Relaxed structures: Fm-3m Ar(100) on P63/m Si3N4(10-10)

8 cells of Ar(100) on 5 of Si3N4(10-10), with [011] along [1-210]; the film is strained by +3.8% and −0.9% in the plane and −2.2% along its normal. The learned potential PET-MAD placed the film on the substrate, for up to three pairs of terminations. DFT then relaxed up to 6 Å on each side of the interface, with the rest of the substrate held and the rest of the film rigid, and the same atoms of each slab alone.

The interface (Ar56N120Si90), relaxed in r2SCAN+rVV10:
266
Lattice="0 7.5971 0 -14.5136 0 0 0 0 50.4" pbc="T T F"
N -12.334 3.792 6.836
N -9.431 3.792 6.836
N -6.529 3.792 6.836
N -3.626 3.792 6.836
N -0.723 3.792 6.836
N -12.338 6.566 6.954
N -9.435 6.566 6.954
N -6.533 6.566 6.954
N -3.63 6.566 6.954
N -0.727 6.566 6.954
Si -13.79 7.366 7.015
Si -10.887 7.366 7.015
Si -7.984 7.366 7.015
Si -5.082 7.366 7.015
Si -2.179 7.366 7.015
N -13.789 1.39 7.137
N -10.886 1.39 7.137
N -7.983 1.39 7.137
N -5.08 1.39 7.137
N -2.178 1.39 7.137
Si -12.337 2.332 7.542
Si -9.434 2.332 7.542
Si -6.531 2.332 7.542
Si -3.629 2.332 7.542
Si -0.726 2.332 7.542
Si -12.336 5.009 7.909
Si -9.433 5.009 7.909
Si -6.531 5.009 7.909
Si -3.628 5.009 7.909
Si -0.725 5.009 7.909
N -13.788 5.274 8.865
N -10.885 5.274 8.865
N -7.982 5.274 8.865
N -5.079 5.274 8.865
N -2.177 5.274 8.865
N -12.336 2.349 9.298
N -9.434 2.349 9.298
N -6.531 2.349 9.298
N -3.628 2.349 9.298
N -0.725 2.349 9.298
Si -13.788 2.409 10.241
Si -10.885 2.409 10.241
Si -7.982 2.409 10.241
Si -5.079 2.409 10.241
Si -2.177 2.409 10.241
Si -13.789 5.399 10.601
Si -10.887 5.399 10.601
Si -7.984 5.399 10.601
Si -5.081 5.399 10.601
Si -2.179 5.399 10.601
N -12.339 6.233 11.044
N -9.436 6.233 11.044
N -6.533 6.233 11.044
N -3.63 6.233 11.044
N -0.728 6.233 11.044
N -13.788 1.015 11.26
N -10.886 1.015 11.26
N -7.983 1.015 11.26
N -5.08 1.015 11.26
N -2.177 1.015 11.26
N -13.788 3.803 11.265
N -10.886 3.803 11.265
N -7.983 3.803 11.265
N -5.08 3.803 11.265
N -2.177 3.803 11.265
Si -12.337 0.215 11.752
Si -9.434 0.215 11.752
Si -6.531 0.215 11.752
Si -3.628 0.215 11.752
Si -0.726 0.215 11.752
Si -13.788 3.583 12.988
Si -10.885 3.583 12.988
Si -7.983 3.583 12.988
Si -5.08 3.583 12.988
Si -2.177 3.583 12.988
N -12.337 0 13.467
N -9.434 0 13.467
N -6.531 0 13.467
N -3.628 0 13.467
N -0.726 0 13.467
N -12.337 2.776 13.487
N -9.434 2.776 13.487
N -6.531 2.776 13.487
N -3.628 2.776 13.487
N -0.726 2.776 13.487
N -13.788 5.169 13.688
N -10.885 5.169 13.688
N -7.983 5.169 13.688
N -5.08 5.169 13.688
N -2.177 5.169 13.688
Si -12.337 6.005 14.137
Si -9.434 6.005 14.137
Si -6.531 6.005 14.137
Si -3.628 6.005 14.137
Si -0.726 6.005 14.137
Si -12.337 1.377 14.51
Si -9.434 1.377 14.51
Si -6.531 1.377 14.51
Si -3.628 1.377 14.51
Si -0.726 1.377 14.51
N -13.788 1.406 15.459
N -10.885 1.406 15.459
N -7.983 1.406 15.459
N -5.08 1.406 15.459
N -2.177 1.406 15.459
N -12.337 6.191 15.861
N -9.434 6.191 15.861
N -6.531 6.191 15.861
N -3.628 6.191 15.861
N -0.726 6.191 15.861
Si -13.788 6.22 16.809
Si -10.885 6.22 16.809
Si -7.983 6.22 16.809
Si -5.08 6.22 16.809
Si -2.177 6.22 16.809
Si -13.788 1.592 17.182
Si -10.885 1.592 17.182
Si -7.983 1.592 17.182
Si -5.08 1.592 17.182
Si -2.177 1.592 17.182
N -12.337 2.428 17.631
N -9.434 2.428 17.631
N -6.531 2.428 17.631
N -3.628 2.428 17.631
N -0.726 2.428 17.631
N -13.788 4.821 17.832
N -10.885 4.821 17.832
N -7.983 4.821 17.832
N -5.08 4.821 17.832
N -2.177 4.821 17.832
N -13.788 0 17.853
N -10.885 0 17.853
N -7.983 0 17.853
N -5.08 0 17.853
N -2.177 0 17.853
Si -12.337 4.014 18.331
Si -9.434 4.014 18.331
Si -6.531 4.014 18.331
Si -3.628 4.014 18.331
Si -0.726 4.014 18.331
Si -13.788 7.382 19.567
Si -10.885 7.382 19.567
Si -7.983 7.382 19.567
Si -5.08 7.382 19.567
Si -2.177 7.382 19.567
N -12.339 3.782 20.045
N -6.531 3.78 20.035
N -0.724 3.783 20.045
N -12.337 6.572 20.024
N -9.435 6.572 20.02
N -6.531 6.57 20.016
N -3.628 6.572 20.019
N -0.725 6.572 20.023
N -9.434 3.757 20.08
N -3.628 3.757 20.081
N -10.89 1.345 20.333
N -7.978 1.345 20.339
N -5.085 1.345 20.339
N -2.172 1.346 20.334
N -13.788 1.354 20.324
Si -12.342 2.209 20.771
Si -9.436 2.165 20.784
Si -6.531 2.217 20.776
Si -3.627 2.164 20.785
Si -0.721 2.21 20.772
Si -6.531 5.182 21.044
Si -12.343 5.186 21.055
Si -9.434 5.193 21.053
Si -3.628 5.194 21.054
Si -0.72 5.187 21.056
N -13.788 5.267 21.988
N -10.89 5.254 21.963
N -7.978 5.261 21.957
N -5.084 5.262 21.96
N -2.173 5.258 21.965
N -12.347 2.42 22.502
N -0.718 2.421 22.502
N -6.531 2.477 22.491
N -9.438 2.153 22.613
N -3.625 2.151 22.615
Si -13.789 2.72 23.478
Si -10.949 2.742 23.539
Si -2.114 2.74 23.539
Si -7.932 2.753 23.531
Si -5.131 2.751 23.532
Si -13.788 5.408 23.742
Si -10.856 5.478 23.701
Si -8 5.488 23.697
Si -5.064 5.485 23.701
Si -2.206 5.476 23.705
Si -9.433 0.598 23.914
Si -3.632 0.595 23.919
N -9.432 6.519 23.901
N -3.631 6.516 23.913
N -6.532 6.417 24.049
N -12.338 6.39 24.057
N -0.724 6.388 24.064
Si -12.332 0.395 24.368
Si -6.533 0.407 24.429
Si -0.733 0.392 24.379
N -13.79 1.189 24.497
N -10.909 1.218 24.494
N -7.963 1.231 24.492
N -5.102 1.229 24.492
N -2.155 1.217 24.499
N -13.789 3.973 24.499
N -10.839 4.05 24.468
N -2.225 4.046 24.468
N -8.019 4.059 24.463
N -5.047 4.056 24.467
Ar -8.653 6.444 27.333
Ar -5.013 6.197 27.354
Ar -11.892 2.27 27.545
Ar -0.916 2.657 27.486
Ar -12.303 5.987 27.47
Ar -1.408 6.423 27.47
Ar -4.511 2.428 27.575
Ar -8.259 2.684 27.584
Ar -6.637 0.681 30.143
Ar -10.254 0.462 30.185
Ar -3.026 0.549 30.227
Ar -13.911 0.608 30.168
Ar -10.328 4.309 30.17
Ar -13.972 4.434 30.246
Ar -3.058 4.418 30.177
Ar -6.691 4.553 30.191
Ar -12.119 2.499 32.751
Ar -8.49 2.499 32.751
Ar -4.862 2.499 32.751
Ar -1.234 2.499 32.751
Ar -12.119 6.298 32.751
Ar -8.49 6.298 32.751
Ar -4.862 6.298 32.751
Ar -1.234 6.298 32.751
Ar -13.933 0.6 35.282
Ar -10.305 0.6 35.282
Ar -6.676 0.6 35.282
Ar -3.048 0.6 35.282
Ar -13.933 4.399 35.282
Ar -10.305 4.399 35.282
Ar -6.676 4.399 35.282
Ar -3.048 4.399 35.282
Ar -12.119 2.499 37.813
Ar -8.49 2.499 37.813
Ar -4.862 2.499 37.813
Ar -1.234 2.499 37.813
Ar -12.119 6.298 37.813
Ar -8.49 6.298 37.813
Ar -4.862 6.298 37.813
Ar -1.234 6.298 37.813
Ar -13.957 0.592 40.473
Ar -10.329 0.592 40.473
Ar -6.7 0.592 40.473
Ar -3.072 0.592 40.473
Ar -13.957 4.39 40.473
Ar -10.329 4.39 40.473
Ar -6.7 4.39 40.473
Ar -3.072 4.39 40.473
Ar -12.165 2.492 43.162
Ar -8.537 2.492 43.162
Ar -4.909 2.492 43.162
Ar -1.28 2.492 43.162
Ar -12.165 6.291 43.162
Ar -8.537 6.291 43.162
Ar -4.909 6.291 43.162
Ar -1.28 6.291 43.162

The strained slab of Fm-3m Ar(100) alone (Ar56), relaxed in r2SCAN+rVV10:
56
Lattice="0 7.5971 0 -14.5136 0 0 0 0 28.8" pbc="T T F"
Ar -12.223 2.529 6.528
Ar -8.596 2.524 6.531
Ar -4.963 2.521 6.529
Ar -1.336 2.523 6.526
Ar -12.227 6.326 6.531
Ar -8.598 6.324 6.53
Ar -4.955 6.329 6.524
Ar -1.329 6.332 6.525
Ar -14.004 0.625 9.216
Ar -10.371 0.628 9.213
Ar -6.74 0.627 9.214
Ar -3.118 0.628 9.219
Ar -14 4.427 9.212
Ar -10.374 4.423 9.209
Ar -6.747 4.425 9.21
Ar -3.113 4.42 9.217
Ar -12.149 2.539 11.865
Ar -8.521 2.539 11.865
Ar -4.892 2.539 11.865
Ar -1.264 2.539 11.865
Ar -12.149 6.337 11.865
Ar -8.521 6.337 11.865
Ar -4.892 6.337 11.865
Ar -1.264 6.337 11.865
Ar -13.963 0.639 14.396
Ar -10.335 0.639 14.396
Ar -6.706 0.639 14.396
Ar -3.078 0.639 14.396
Ar -13.963 4.438 14.396
Ar -10.335 4.438 14.396
Ar -6.706 4.438 14.396
Ar -3.078 4.438 14.396
Ar -12.149 2.539 16.927
Ar -8.521 2.539 16.927
Ar -4.892 2.539 16.927
Ar -1.264 2.539 16.927
Ar -12.149 6.337 16.927
Ar -8.521 6.337 16.927
Ar -4.892 6.337 16.927
Ar -1.264 6.337 16.927
Ar -13.987 0.631 19.587
Ar -10.359 0.631 19.587
Ar -6.73 0.631 19.587
Ar -3.102 0.631 19.587
Ar -13.987 4.43 19.587
Ar -10.359 4.43 19.587
Ar -6.73 4.43 19.587
Ar -3.102 4.43 19.587
Ar -12.196 2.531 22.276
Ar -8.567 2.531 22.276
Ar -4.939 2.531 22.276
Ar -1.31 2.531 22.276
Ar -12.196 6.33 22.276
Ar -8.567 6.33 22.276
Ar -4.939 6.33 22.276
Ar -1.31 6.33 22.276
